Relaxed structures from a DFT study of the Al adatom on Al/Pt-terminated fluorite PtAl2(110)

They can include metastable forms and reference structures, such as a clean host or a free molecule. Learned potentials proposed many of the starting structures, and made any amorphous part.

The clean face (10 Al and 5 Pt atoms), relaxed in r2SCAN with the first 6 atoms held:
15
Lattice="4.1758 0 0 0 5.9055 0 0 0 23" pbc="T T F"
Pt 0 0 6.5
Al 2.088 1.476 6.5
Al 2.088 4.429 6.5
Al 0 1.476 8.588
Pt 2.088 2.953 8.588
Al 0 4.429 8.588
Pt 0 0 10.654
Al 2.088 1.48 10.677
Al 2.088 4.426 10.677
Al 0 1.466 12.73
Al 0 4.439 12.73
Pt 2.088 2.953 12.796
Al 2.088 1.388 14.741
Al 2.088 4.517 14.741
Pt 0 0 14.761

A slab (40 Al and 20 Pt atoms), relaxed in r2SCAN with the first 24 atoms held:
60
Lattice="8.3517 -5.9055 0 8.3517 5.9055 0 0 0 23" pbc="T T F"
Al 6.264 -4.429 6.5
Al 2.088 -1.476 6.5
Al 6.264 -1.476 6.5
Al 10.44 -1.476 6.5
Pt 0 0 6.5
Pt 4.176 0 6.5
Pt 8.352 0 6.5
Pt 12.528 0 6.5
Al 2.088 1.476 6.5
Al 6.264 1.476 6.5
Al 10.44 1.476 6.5
Al 6.264 4.429 6.5
Al 8.352 -4.429 8.588
Pt 6.264 -2.953 8.588
Pt 10.44 -2.953 8.588
Al 4.176 -1.476 8.588
Al 8.352 -1.476 8.588
Al 12.528 -1.476 8.588
Al 4.176 1.476 8.588
Al 8.352 1.476 8.588
Al 12.528 1.476 8.588
Pt 6.264 2.953 8.588
Pt 10.44 2.953 8.588
Al 8.352 4.429 8.588
Al 6.264 -4.42 10.679
Al 10.44 -4.42 10.679
Al 6.264 -1.486 10.679
Al 10.44 -1.486 10.679
Pt 0 0 10.659
Pt 4.176 0 10.659
Pt 8.352 0 10.659
Pt 12.528 0 10.659
Al 6.264 1.486 10.679
Al 10.44 1.486 10.679
Al 6.264 4.42 10.679
Al 10.44 4.42 10.679
Al 8.352 -4.438 12.74
Al 4.176 -1.468 12.74
Al 8.352 -1.468 12.74
Al 12.528 -1.468 12.74
Al 4.176 1.467 12.74
Al 8.352 1.467 12.74
Al 12.527 1.467 12.74
Al 8.352 4.438 12.74
Pt 6.264 -2.953 12.799
Pt 10.44 -2.953 12.799
Pt 6.264 2.953 12.799
Pt 10.44 2.953 12.799
Al 2.088 -1.39 14.751
Al 6.264 -1.39 14.751
Al 10.44 -1.39 14.751
Al 14.616 -1.39 14.751
Pt 0 0 14.767
Pt 4.176 0 14.767
Pt 8.352 0 14.767
Pt 12.528 0 14.767
Al 2.088 1.39 14.751
Al 6.264 1.39 14.751
Al 10.44 1.39 14.751
Al 14.616 1.39 14.751

A slab (41 Al and 20 Pt atoms), relaxed in r2SCAN with the first 24 atoms held:
61
Lattice="8.3517 -5.9055 0 8.3517 5.9055 0 0 0 23" pbc="T T F"
Al 6.264 -4.429 6.5
Al 2.088 -1.476 6.5
Al 6.264 -1.476 6.5
Al 10.44 -1.476 6.5
Pt 0 0 6.5
Pt 4.176 0 6.5
Pt 8.352 0 6.5
Pt 12.528 0 6.5
Al 2.088 1.476 6.5
Al 6.264 1.476 6.5
Al 10.44 1.476 6.5
Al 6.264 4.429 6.5
Al 8.352 -4.429 8.588
Pt 6.264 -2.953 8.588
Pt 10.44 -2.953 8.588
Al 4.176 -1.476 8.588
Al 8.352 -1.476 8.588
Al 12.528 -1.476 8.588
Al 4.176 1.476 8.588
Al 8.352 1.476 8.588
Al 12.528 1.476 8.588
Pt 6.264 2.953 8.588
Pt 10.44 2.953 8.588
Al 8.352 4.429 8.588
Al 10.433 -1.469 10.648
Al 14.622 -1.469 10.649
Al 2.081 1.469 10.649
Al 6.27 1.469 10.648
Al 6.264 -4.397 10.711
Al 6.263 -1.508 10.711
Pt 0 0 10.668
Pt 4.176 -0.025 10.652
Pt 8.351 0 10.668
Pt 12.528 0.025 10.652
Al 10.44 1.508 10.711
Al 10.44 4.397 10.711
Al 12.527 -1.493 12.634
Al 4.175 1.493 12.634
Pt 10.427 -2.952 12.727
Pt 6.275 2.952 12.727
Al 8.338 -4.425 12.753
Al 8.338 -1.481 12.753
Al 4.176 -1.428 12.788
Al 12.527 1.428 12.788
Al 8.365 1.481 12.753
Al 8.365 4.425 12.753
Pt 6.236 -2.953 12.862
Pt 10.467 2.952 12.862
Al 2.166 -1.221 14.659
Al 6.185 -1.22 14.659
Al 10.518 1.22 14.66
Al 14.537 1.22 14.659
Pt 12.527 -0.347 14.807
Pt 0 0 14.784
Pt 8.351 0 14.784
Pt 4.176 0.347 14.807
Al 10.264 -4.358 14.904
Al 10.264 -1.548 14.904
Al 6.438 1.548 14.905
Al 6.439 4.357 14.905
Al 4.175 2.953 15.291

A slab (41 Al and 20 Pt atoms), relaxed in r2SCAN with the first 24 atoms held:
61
Lattice="8.3517 -5.9055 0 8.3517 5.9055 0 0 0 23" pbc="T T F"
Al 6.264 -4.429 6.5
Al 2.088 -1.476 6.5
Al 6.264 -1.476 6.5
Al 10.44 -1.476 6.5
Pt 0 0 6.5
Pt 4.176 0 6.5
Pt 8.352 0 6.5
Pt 12.528 0 6.5
Al 2.088 1.476 6.5
Al 6.264 1.476 6.5
Al 10.44 1.476 6.5
Al 6.264 4.429 6.5
Al 8.352 -4.429 8.588
Pt 6.264 -2.953 8.588
Pt 10.44 -2.953 8.588
Al 4.176 -1.476 8.588
Al 8.352 -1.476 8.588
Al 12.528 -1.476 8.588
Al 4.176 1.476 8.588
Al 8.352 1.476 8.588
Al 12.528 1.476 8.588
Pt 6.264 2.953 8.588
Pt 10.44 2.953 8.588
Al 8.352 4.429 8.588
Pt 8.357 -5.894 10.638
Pt 12.523 0.013 10.638
Al 6.264 -4.4 10.707
Al 10.44 -4.419 10.673
Al 2.117 -1.497 10.681
Al 6.264 -1.515 10.717
Al 10.411 -1.496 10.679
Al 14.616 -1.472 10.671
Pt 4.194 -0.008 10.661
Pt 8.333 -0.008 10.661
Al 6.264 1.529 10.72
Al 10.44 1.488 10.675
Al 12.505 -1.485 12.606
Al 8.374 4.423 12.608
Al 4.18 1.465 12.655
Al 8.348 1.464 12.657
Al 8.335 -4.47 12.764
Pt 10.42 -2.978 12.812
Al 4.186 -1.459 12.794
Al 8.343 -1.459 12.794
Al 12.545 1.436 12.763
Pt 10.46 2.928 12.817
Pt 6.264 -2.973 12.86
Pt 6.264 3.008 12.905
Al 14.615 1.081 14.597
Al 6.263 -1.255 14.654
Pt 12.533 -0.282 14.746
Pt 8.347 5.63 14.749
Al 2.252 -1.412 14.821
Al 10.274 -1.426 14.832
Pt 4.134 0.209 14.82
Pt 8.394 0.201 14.821
Al 1.891 1.324 14.766
Al 10.634 1.31 14.754
Al 6.267 1.41 14.923
Al 12.536 -2.885 15.006
Al 8.345 3.024 15.005

A slab (41 Al and 20 Pt atoms), relaxed in r2SCAN with the first 24 atoms held:
61
Lattice="8.3517 -5.9055 0 8.3517 5.9055 0 0 0 23" pbc="T T F"
Al 6.264 -4.429 6.5
Al 2.088 -1.476 6.5
Al 6.264 -1.476 6.5
Al 10.44 -1.476 6.5
Pt 0 0 6.5
Pt 4.176 0 6.5
Pt 8.352 0 6.5
Pt 12.528 0 6.5
Al 2.088 1.476 6.5
Al 6.264 1.476 6.5
Al 10.44 1.476 6.5
Al 6.264 4.429 6.5
Al 8.352 -4.429 8.588
Pt 6.264 -2.953 8.588
Pt 10.44 -2.953 8.588
Al 4.176 -1.476 8.588
Al 8.352 -1.476 8.588
Al 12.528 -1.476 8.588
Al 4.176 1.476 8.588
Al 8.352 1.476 8.588
Al 12.528 1.476 8.588
Pt 6.264 2.953 8.588
Pt 10.44 2.953 8.588
Al 8.352 4.429 8.588
Al 10.44 -1.452 10.637
Pt 8.322 0 10.647
Pt 12.557 0 10.647
Al 10.439 1.452 10.637
Al 6.289 -4.413 10.694
Al 10.44 -4.404 10.681
Al 6.238 -1.492 10.694
Pt 0.018 0 10.681
Pt 4.157 0 10.681
Al 6.238 1.492 10.693
Al 6.289 4.413 10.693
Al 10.44 4.404 10.681
Pt 10.439 -2.884 12.73
Al 8.33 -1.46 12.736
Al 12.549 -1.46 12.737
Al 8.33 1.46 12.736
Al 12.549 1.46 12.737
Pt 10.439 2.883 12.73
Al 8.363 -4.454 12.784
Pt 6.263 -2.953 12.831
Al 4.164 -1.451 12.784
Al 4.164 1.451 12.784
Pt 6.264 2.953 12.831
Al 8.363 4.454 12.784
Al 10.439 -4.277 14.704
Al 10.439 -1.35 14.729
Al 10.439 1.35 14.729
Al 10.439 4.276 14.704
Al 6.183 -1.367 14.763
Al 14.696 -1.368 14.764
Pt 8.308 0 14.762
Pt 12.57 0 14.762
Al 6.183 1.367 14.764
Al 14.696 1.366 14.763
Pt 0.118 0 14.912
Pt 4.057 0 14.913
Al 2.086 0 16.632
